Relaxed surfaces of CaSb2O6 (P-31m)

Miller indices refer to the conventional cell with roughly a = 5.2 Å, c = 5.0 Å. A slab's termination, or an adsorbate's site, needn't be the most stable one. Unless it was free, the lattice is the bulk crystal's, which may come from another functional.

A (0001) slab with H2O added as an adsorbate (Ca4H2O25Sb8), relaxed in r2SCAN with the first 25 atoms held:
39
Lattice="5.2567 0 0 0 9.105 0 0 0 25.0831" pbc="T T F"
Ca 0.052 0 6.771
O 2.049 0 7.628
O 1.581 2.704 7.601
O 1.581 6.401 7.601
O 4.255 1.681 7.668
O 4.61 4.552 7.662
O 4.255 7.424 7.668
Sb 0.012 3.063 8.729
Sb 0.012 6.042 8.729
Sb 2.612 1.545 8.793
Sb 2.612 7.56 8.793
O 3.312 0 9.847
O 3.607 2.887 9.846
O 0.747 4.552 9.85
O 3.607 6.218 9.846
O 0.932 1.655 9.859
O 0.932 7.45 9.859
Ca 5.235 0 11.311
Ca 2.65 4.552 11.272
O 1.881 0 12.734
O 4.278 1.665 12.737
O 1.696 2.898 12.724
O 4.573 4.552 12.736
O 1.696 6.207 12.724
O 4.278 7.44 12.737
Sb 0.021 3.009 13.799
Sb 0.007 6.085 13.784
Sb 2.62 7.614 13.838
Sb 2.622 1.495 13.859
O 3.64 2.867 14.923
O 0.61 4.565 14.941
O 3.615 6.223 14.901
O 3.262 9.094 14.929
O 1.05 1.84 14.985
O 1.012 7.306 14.962
Ca 2.584 4.544 15.935
H 1.336 6.794 16.506
O 1.696 6.299 17.303
H 2.253 6.945 17.746

A (0001) slab with H2O added as an adsorbate (Ca4H2O25Sb8), relaxed in HSE06+D4 with the first 25 atoms held:
39
Lattice="5.2567 0 0 0 9.105 0 0 0 25.0831" pbc="T T F"
Ca 0.052 0 6.771
O 2.049 0 7.628
O 1.581 2.704 7.601
O 1.581 6.401 7.601
O 4.255 1.681 7.668
O 4.61 4.552 7.662
O 4.255 7.424 7.668
Sb 0.012 3.063 8.729
Sb 0.012 6.042 8.729
Sb 2.612 1.545 8.793
Sb 2.612 7.56 8.793
O 3.312 0 9.847
O 3.607 2.887 9.846
O 0.747 4.552 9.85
O 3.607 6.218 9.846
O 0.932 1.655 9.859
O 0.932 7.45 9.859
Ca 5.235 0 11.311
Ca 2.65 4.552 11.272
O 1.881 0 12.734
O 4.278 1.665 12.737
O 1.696 2.898 12.724
O 4.573 4.552 12.736
O 1.696 6.207 12.724
O 4.278 7.44 12.737
Sb 2.621 1.495 13.842
Sb 0.021 3.009 13.783
Sb 0.007 6.084 13.766
Sb 2.62 7.614 13.822
O 3.641 2.866 14.895
O 0.61 4.563 14.909
O 3.618 6.225 14.87
O 1.017 7.296 14.936
O 3.256 9.095 14.901
O 1.051 1.843 14.955
Ca 2.587 4.548 15.887
H 1.313 6.781 16.471
O 1.663 6.277 17.263
H 2.179 6.924 17.745
